Relaxed point defects in Pb3TiO5 (P21)

Each is one defect in a periodic cell, named by the atoms that it adds and removes. Nearby atoms may have rearranged, and its site needn't be the most stable one. Unless it was free, the lattice is the bulk crystal's, which may come from another functional.

In in place of one Ti atom (InO40Pb24Ti7, charge -1), loosely relaxed in r2SCAN:
72
Lattice="-0.6707 0 11.2791 10.5827 0 5.5965 -0.3353 10.5599 5.6396" pbc="T T T"
Pb 2.717 0.11 2.458
Pb -0.098 2.808 2.824
O 1.516 3.75 4.439
O 0.752 8.457 5.099
O 2.888 6.37 5.448
Pb 5.014 5.188 5.552
O 7.346 1.1 5.819
O 1.874 1.118 5.902
Ti 2.22 2.89 5.902
Ti 7.7 2.875 5.865
O 4.001 3.239 6.205
O 3.276 8.945 6.867
O 1.293 3.648 7.282
O 6.799 3.584 7.299
O 0.296 10.017 7.858
Pb 7.854 0.11 8.144
Pb 2.368 0.11 8.245
Pb 4.89 8.064 8.434
Pb 5.028 2.777 8.472
Pb -0.477 2.853 8.48
Pb 2.069 5.439 8.686
Pb 7.527 5.404 8.689
O 9.609 4.774 8.984
O 4.111 4.702 9.055
O 3.141 8.895 9.609
O 8.571 8.852 9.569
O 1.033 3.882 9.972
O 6.644 3.757 10.053
O 0.45 8.538 10.734
O 5.888 8.543 10.726
O 7.985 6.372 11.021
Ti 7.661 8.148 10.997
Ti 2.226 8.168 11.02
O 2.549 6.391 11.056
Pb 4.724 5.208 11.203
Pb 10.154 5.214 11.167
Pb 4.871 10.505 11.317
O 1.648 0.766 11.392
In 1.971 2.792 11.437
Pb -0.566 10.496 11.36
O 7.025 1.103 11.476
Ti 7.369 2.881 11.505
O 9.154 3.235 11.72
O 3.942 3.203 11.829
O 2.919 9.032 12.491
O 8.362 8.979 12.474
O 6.541 3.593 12.969
O 0.902 3.699 12.965
O -0.035 10.011 13.543
O 5.421 10.041 13.498
Pb 7.505 0.11 13.81
Pb 4.705 2.772 14.045
Pb 10.015 8.066 14.047
Pb 4.557 8.076 14.062
Pb 1.724 5.381 14.312
Pb 7.16 5.434 14.368
O 9.23 4.81 14.608
O 3.798 4.708 14.667
O 2.784 8.851 15.243
O 8.263 8.886 15.224
O 6.312 3.755 15.707
O 5.554 8.549 16.325
Ti 7.328 8.17 16.633
O 7.616 6.404 16.678
Ti 1.873 8.133 16.666
Pb 9.894 5.174 16.822
Pb -0.849 10.48 16.933
Pb 4.544 10.503 16.952
O 8.813 3.22 17.39
O 8.048 9.019 18.104
O 5.089 10.016 19.126
Pb 9.67 8.044 19.679

In in place of one Ti atom (InO40Pb24Ti7, charge +1), loosely relaxed in r2SCAN:
72
Lattice="-0.6707 0 11.2791 10.5827 0 5.5965 -0.3353 10.5599 5.6396" pbc="T T T"
Pb 2.759 0.231 2.291
O 1.568 3.632 4.274
O 0.725 8.456 5.053
O 2.847 6.329 5.345
Pb 4.968 5.335 5.724
O 1.917 1.158 5.913
O 7.407 1.187 5.875
Ti 2.172 2.922 5.894
Ti 7.824 2.931 5.937
O 3.898 3.395 6.416
O 3.239 8.904 6.807
O 1.096 3.638 7.19
O 6.845 3.645 7.321
O 0.306 10.179 7.765
Pb 7.893 0.104 8.12
Pb 2.361 0.094 8.252
Pb 5.124 2.552 8.369
Pb -0.449 8.169 8.376
Pb 4.802 8.075 8.461
Pb 10.268 2.809 8.634
Pb 2.103 5.272 8.679
Pb 7.458 5.454 8.729
O 9.518 4.792 9.099
O 8.529 8.767 9.506
O 3.596 3.834 9.649
O 3.153 9.082 9.588
O 0.818 3.915 9.954
O 6.45 3.799 10.052
O 0.473 8.582 10.688
O 5.864 8.572 10.74
In 2.181 2.667 10.822
O 2.633 6.463 10.864
Ti 2.258 8.238 10.945
Ti 7.634 8.167 10.989
O 1.707 0.747 11.126
O 7.88 6.372 11.103
Pb 4.656 5.128 11.33
Pb 10.006 5.334 11.281
Pb 4.836 10.503 11.33
O 6.961 1.127 11.416
Pb -0.551 10.505 11.357
Ti 7.224 2.906 11.493
O 8.996 3.319 11.703
O 3.596 3.274 12.44
O 8.409 9.036 12.405
O 2.967 9.055 12.436
O 2.141 3.409 12.863
O 6.298 3.588 12.92
O -0.034 10.01 13.529
O 5.449 10.05 13.513
Pb 7.489 0.044 13.775
Pb 9.897 2.89 14.013
Pb 4.572 8.07 13.998
Pb 1.866 5.312 14.349
Pb 4.806 2.724 14.448
Pb 7.096 5.504 14.364
O 9.188 4.93 14.544
O 3.929 4.745 14.897
O 2.771 8.809 15.18
O 8.319 8.865 15.152
O 6.511 3.762 15.721
O 5.589 8.516 16.263
O 7.656 6.402 16.622
Ti 1.842 8.116 16.602
Ti 7.373 8.176 16.562
Pb 9.838 5.279 16.747
Pb -0.869 10.508 16.828
Pb 4.561 10.419 16.904
O 8.946 3.286 17.58
O 8.087 9.031 18.03
O 5.08 9.939 19.064
Pb 9.69 8.017 19.642

In in place of one Ti atom (InO40Pb24Ti7, charge +3), loosely relaxed in r2SCAN:
72
Lattice="-0.6707 0 11.2791 10.5827 0 5.5965 -0.3353 10.5599 5.6396" pbc="T T T"
Pb 0.133 2.75 2.471
Pb 2.635 0.041 3.006
O 1.493 3.718 4.335
O 3.054 6.61 5.437
Pb 4.952 5.219 5.519
O 1.918 1.016 5.662
O 7.464 0.96 5.818
Ti 2.121 2.832 5.79
Ti 7.734 2.765 5.779
O 3.778 3.416 6.345
O 3.284 9.147 6.988
O 1.03 3.484 7.111
O 6.773 3.509 7.162
O 0.312 9.917 8.042
Pb 2.319 0.246 8.098
Pb 2.017 5.286 8.183
Pb 7.646 5.349 8.195
Pb 7.872 0.016 8.28
Pb 4.934 2.748 8.491
Pb 4.791 8 8.547
O 9.602 4.581 8.765
O 3.756 4.477 9.386
O 8.666 8.954 9.659
O 0.909 4.101 9.789
O 3.039 8.726 9.78
O 6.571 3.813 9.955
O 5.915 8.552 10.722
O 0.391 8.389 10.897
Pb 9.949 4.943 10.995
O 7.755 6.365 10.976
Ti 7.681 8.179 10.992
In 2.465 4.058 11.139
Pb 5.494 5.523 11.118
O 3.399 1.398 11.223
Ti 2.145 7.991 11.235
Pb -0.595 10.452 11.32
Ti 7.065 2.83 11.439
Pb 4.986 10.532 11.377
O 6.578 1.038 11.484
O 2.487 6.219 11.458
Pb 10.167 10.324 11.466
O 4.05 2.657 11.644
O 8.83 3.051 11.706
O 8.491 8.965 12.47
O 6.208 3.862 12.729
O 2.745 8.93 12.693
O 1.219 3.794 12.77
O 5.472 9.961 13.498
O -0.103 10.156 13.525
Pb 7.506 0.093 13.837
Pb 4.625 2.751 14.12
Pb -0.822 8.139 14.091
Pb 9.916 2.867 14.167
Pb 10.055 7.928 14.196
Pb 4.438 8.126 14.177
Pb 1.693 5.446 14.255
O 9.077 4.894 14.54
Pb 7.012 5.456 14.474
O 3.751 4.694 14.657
O 8.166 8.677 15.246
O 6.358 3.536 15.548
O 2.999 9.342 15.532
O 0.179 8.607 16.37
O 5.477 8.58 16.492
Pb 9.835 5.237 16.718
Ti 7.268 8.111 16.737
Ti 1.945 8.33 16.736
O 7.436 6.327 16.896
O 8.827 3.214 17.246
Pb 4.445 10.313 17.187
O 8.023 9.015 18.133
O 5.031 9.982 19.245

In in place of one Ti atom (InO40Pb24Ti7, atomic moments summing to 0.8 μB), loosely relaxed in r2SCAN:
72
Lattice="-0.6707 0 11.2791 10.5827 0 5.5965 -0.3353 10.5599 5.6396" pbc="T T T"
Pb 2.738 0.17 2.436
Pb -0.065 2.832 2.795
O 1.73 3.644 4.334
O 2.918 6.404 5.176
Ti 7.754 2.839 5.825
O 1.911 1.143 5.924
O 7.41 1.063 5.918
Pb 4.949 5.338 5.896
Ti 2.163 2.928 5.968
O 3.781 3.491 6.682
O 3.254 8.92 6.84
O 6.659 3.675 7.063
O 1.023 3.65 7.192
O 0.32 10.068 7.818
Pb 2.347 0.177 8.186
Pb 5.123 2.536 8.443
Pb -0.441 8.026 8.377
Pb 4.88 8.055 8.478
Pb 7.563 5.412 8.558
Pb 2.187 5.137 8.711
O 9.592 4.736 8.992
O 8.622 8.833 9.489
O 3.19 8.956 9.622
O 3.617 3.738 9.817
O 6.591 3.742 9.861
O 0.814 3.93 9.981
O 0.477 8.57 10.677
O 5.935 8.572 10.685
O 7.964 6.366 10.921
Ti 7.711 8.153 10.928
O 2.55 6.408 10.972
Ti 2.243 8.187 10.987
Pb 10.077 5.274 11.153
Pb -0.452 0.029 11.275
In 2.08 2.982 11.333
Pb 4.718 5.171 11.289
Pb -0.546 10.497 11.298
Pb 4.913 10.479 11.324
O 6.966 1.15 11.405
Ti 7.293 2.923 11.375
O 1.699 0.979 11.458
O 9.04 3.316 11.685
O 8.461 8.927 12.407
O 2.911 9.038 12.485
O 3.481 3.83 12.649
O 6.309 3.705 12.711
O 0.768 3.905 12.842
O 5.477 9.955 13.469
O -0.044 10.054 13.48
Pb 7.547 0.047 13.72
Pb 7.598 10.538 13.78
Pb -0.826 8.058 14.049
Pb 9.842 2.955 14.064
Pb 4.512 8.071 14.056
Pb 4.884 2.68 14.165
Pb 2.149 5.049 14.218
Pb 7.088 5.478 14.406
O 9.197 5.016 14.5
O 8.266 8.612 15.124
O 4.092 4.545 15.159
O 2.838 8.995 15.25
O 6.701 3.471 15.441
O 0.129 8.57 16.288
O 5.549 8.59 16.272
Ti 7.295 8.096 16.589
Ti 1.893 8.18 16.586
O 7.346 6.307 16.729
Pb 9.887 5.238 16.825
Pb 4.511 10.471 16.949
O 8.818 3.26 17.477
O 8.093 8.974 18.007
O 5.111 9.941 19.096

In in place of one Ti atom (InO40Pb24Ti7, charge +2, atomic moments summing to 0.9 μB), loosely relaxed in r2SCAN:
72
Lattice="-0.6707 0 11.2791 10.5827 0 5.5965 -0.3353 10.5599 5.6396" pbc="T T T"
Pb 0.133 2.771 2.528
Pb 2.706 0.003 2.787
O 1.555 3.695 4.353
O 0.71 8.41 5.146
Pb 4.98 5.238 5.565
O 2.931 6.385 5.616
Ti 7.748 2.781 5.827
O 7.453 0.996 5.876
O 1.867 1.094 5.87
Ti 2.171 2.882 5.86
O 3.888 3.353 6.364
O 3.211 9.083 6.85
O 1.122 3.678 7.142
O 6.803 3.525 7.225
O 0.318 9.939 7.956
Pb 2.33 0.137 8.16
Pb 7.861 0.039 8.256
Pb 2.093 5.425 8.263
Pb 7.671 5.355 8.271
Pb 4.871 8.04 8.384
Pb 4.976 2.738 8.488
O 9.62 4.593 8.841
O 3.791 4.439 9.447
O 3.072 8.7 9.622
O 8.607 8.901 9.596
O 0.89 4.182 9.793
O 6.612 3.837 9.966
O 5.886 8.522 10.712
O 0.443 8.453 10.811
Pb 10.039 5.083 11.04
O 7.789 6.356 11.001
Ti 7.657 8.163 10.967
Pb 5.479 5.505 11.13
Ti 2.201 8.06 11.119
In 2.393 4.17 11.179
Pb -0.583 10.473 11.323
O 2.533 6.296 11.421
Pb 10.154 10.269 11.384
Pb 4.927 10.482 11.382
O 6.839 1.144 11.494
Ti 7.222 2.905 11.46
O 3.015 1.499 11.828
O 8.982 3.204 11.753
O 3.735 2.685 11.929
O 8.476 8.997 12.422
O 2.903 9.063 12.479
O 6.211 3.812 12.742
O 1.092 3.931 12.802
O -0.073 10.035 13.497
O 5.458 9.964 13.515
Pb 7.459 0.111 13.751
Pb 9.99 2.922 14.125
Pb 4.472 8.041 14.093
Pb 10.065 7.961 14.139
Pb 4.695 2.735 14.234
Pb 1.696 5.458 14.366
O 9.07 4.884 14.544
Pb 7.021 5.462 14.47
O 3.768 4.694 14.703
O 8.176 8.665 15.189
O 2.701 8.86 15.268
O 6.372 3.584 15.613
O 5.469 8.396 16.365
Pb 9.816 5.264 16.746
Ti 1.835 8.131 16.708
Ti 7.251 8.075 16.668
O 7.457 6.292 16.849
Pb 4.464 10.394 16.944
O 8.841 3.227 17.297
O 7.983 9.007 18.082
O 5.033 9.994 19.135
Pb 9.685 8.065 19.646
